Relaxed structures: I41/amd Sn(100) on Pm-3m FeCo(110)

3 cells of Sn(100) on 5 of FeCo(110), with [01-1] along [1-1-2]; the film is strained by +4.3% and −2.8% in the plane and −0.6% along its normal. The learned potential PET-MAD placed the film on the substrate, for up to three pairs of terminations. DFT then relaxed up to 6 Å on each side of the interface, with the rest of the substrate held and the rest of the film rigid, and the same atoms of each slab alone.

The interface (Co30Fe30Sn24), relaxed in r2SCAN+rVV10:
84
Lattice="-5.6559 3.9993 0 -2.8279 -7.9986 0 0 0 34.56" pbc="T T F"
Fe -2.828 -5.999 6.801
Co -7.07 -3.999 6.801
Co -4.242 -3.999 6.801
Co -1.414 -3.999 6.801
Fe -5.656 -2 6.801
Fe -2.828 -2 6.801
Co -4.242 0 6.801
Co -1.414 0 6.801
Fe -5.656 2 6.801
Fe -2.828 2 6.801
Co -4.242 -5.999 8.801
Fe -5.656 -3.999 8.801
Fe -2.828 -3.999 8.801
Co -7.07 -2 8.801
Co -4.242 -2 8.801
Co -1.414 -2 8.801
Fe -5.656 0 8.801
Fe -2.828 0 8.801
Fe 0 0 8.801
Co -4.242 2 8.801
Fe -2.828 -5.999 10.801
Co -7.07 -3.999 10.801
Co -4.242 -3.999 10.801
Co -1.414 -3.999 10.801
Fe -5.656 -2 10.801
Fe -2.828 -2 10.801
Co -4.242 0 10.801
Co -1.414 0 10.801
Fe -5.656 2 10.801
Fe -2.828 2 10.801
Co -4.243 -5.998 12.788
Fe -5.658 -3.999 12.794
Fe -2.826 -3.997 12.794
Co -7.07 -1.998 12.78
Co -4.24 -1.996 12.788
Co -1.407 -1.999 12.794
Fe -5.654 0.004 12.802
Fe -2.828 0.002 12.8
Fe -0.002 0 12.802
Co -4.248 2.003 12.794
Fe -2.809 -6.001 14.772
Co -7.067 -4.001 14.803
Co -4.242 -4 14.769
Co -1.417 -3.999 14.801
Fe -5.675 -1.998 14.773
Fe -2.816 -1.997 14.784
Co -4.241 0.006 14.796
Co -1.415 -0.007 14.796
Fe -5.655 1.999 14.824
Fe -2.841 1.996 14.784
Co -4.228 -6.021 16.624
Co -4.255 -1.978 16.626
Fe -5.611 -3.989 16.823
Fe -2.872 -4.009 16.82
Co -7.07 -2 16.758
Co -1.435 -2.014 16.771
Fe -5.657 0.005 16.816
Co -4.221 2.013 16.776
Fe -5.657 3.994 16.817
Fe -2.827 0 16.877
Sn -4.675 -5.581 19.04
Sn -3.833 -2.447 19.043
Sn -6.99 -3.545 19.072
Sn -1.269 -0.703 19.11
Sn -7.161 -0.462 19.071
Sn -4.391 0.673 19.112
Sn -4.719 -5.855 22.058
Sn -1.871 -4.558 22.054
Sn -6.626 -3.459 22.054
Sn -3.777 -2.162 22.059
Sn -0.958 -0.803 22.052
Sn -4.71 0.784 22.053
Sn -3.667 -5.407 24.983
Sn -7.663 -3.949 24.983
Sn -4.835 -2.616 24.983
Sn -2.008 -1.283 24.983
Sn -6.495 -0.075 24.983
Sn -3.667 1.259 24.983
Sn -4.928 -5.997 27.729
Sn -2.1 -4.664 27.729
Sn -6.384 -3.349 27.725
Sn -3.556 -2.016 27.725
Sn -0.728 -0.683 27.725
Sn -4.927 0.668 27.729

The strained slab of I41/amd Sn(100) alone (Sn24), relaxed in r2SCAN+rVV10:
24
Lattice="-5.6559 3.9993 0 -2.8279 -7.9986 0 0 0 21.6" pbc="T T F"
Sn -3.526 -5.323 6.578
Sn -7.771 -3.993 6.576
Sn -4.943 -2.66 6.576
Sn -2.115 -1.327 6.576
Sn -6.354 0.009 6.578
Sn -3.526 1.342 6.578
Sn -4.899 -5.97 9.309
Sn -2.071 -4.637 9.309
Sn -6.41 -3.351 9.306
Sn -3.582 -2.018 9.306
Sn -0.754 -0.685 9.306
Sn -4.899 0.695 9.309
Sn -3.668 -5.393 12.278
Sn -7.664 -3.935 12.277
Sn -4.836 -2.602 12.277
Sn -2.008 -1.269 12.277
Sn -6.496 -0.061 12.278
Sn -3.668 1.273 12.278
Sn -4.928 -5.983 15.024
Sn -2.1 -4.65 15.024
Sn -6.385 -3.335 15.019
Sn -3.557 -2.002 15.019
Sn -0.729 -0.669 15.019
Sn -4.928 0.682 15.024
